Computed properties of AgAuZnGeTe4 (P2)

AgAuZnGeTe4 was derived from Ag2ZnGeTe4 (I-4; itself a constructed crystal) by making a 2 + 2 superlattice of Ag and Au (001) planes.

How was it computed?
VASP relaxed the cell in r2SCAN, with PBE PAW potentials (Zn, Ge_d, Ag, Te, Au), a 500 eV cutoff, Gaussian smearing of 0.02 eV. That geometry also served for the hybrid HSE06 (VASP). A copy was also relaxed with PBEsol (VASP).

Computing times, on virtual CPUs of a shared Intel Xeon server
Method | k-points | One run
r2SCAN (VASP) | 4×4×2 | 2.9 min on 16 CPUs
PBEsol (VASP) | 4×4×2 | 2.9 min on 4 CPUs
HSE06 (VASP) | 3×3×1 | 6.2 min on 16 CPUs
One run is the wall time to compute the 16-atom cell from scratch, at fixed geometry with those k-points, plus any analysis of its bands, orbitals and charges, which differs between methods.

Spin-orbit coupling is left out of the properties listed below, though the crystal holds Te.

Where are the atoms?
The crystal is monoclinic (P2). Its primitive cell in extended XYZ format, in Å:
16
Lattice="6.2964 -0.0001 0 -0.0001 6.292 0 0 0 12.1877" pbc="T T T"
Zn 3.148 3.146 0.023
Zn 0 0 6.075
Ge 0 3.146 3.031
Ge 3.148 0 9.156
Au 0 0 12.181
Au 3.148 0 3.047
Ag 3.148 3.146 6.097
Ag 0 3.146 9.14
Te 1.56 4.657 1.514
Te 4.705 1.454 7.611
Te 1.483 1.581 4.554
Te 4.627 4.741 10.698
Te 4.736 1.635 1.514
Te 1.592 4.838 7.611
Te 4.813 4.711 4.554
Te 1.669 1.551 10.698

What does the calculation predict?
Method | Band gap (eV) | Formation energy (eV/atom) | Volume per atom (Å³)
r2SCAN | 0.00 | −0.191 | 30.18
HSE06 | 0.39 | n/a | n/a
PBEsol | 0.00 | −0.104 | 29.45

It has no band gap in r2SCAN.

What is known of its stability?
At 0 K, the machine-learned potential PET-OMat-S finds no imaginary vibration in a supercell of 64 atoms.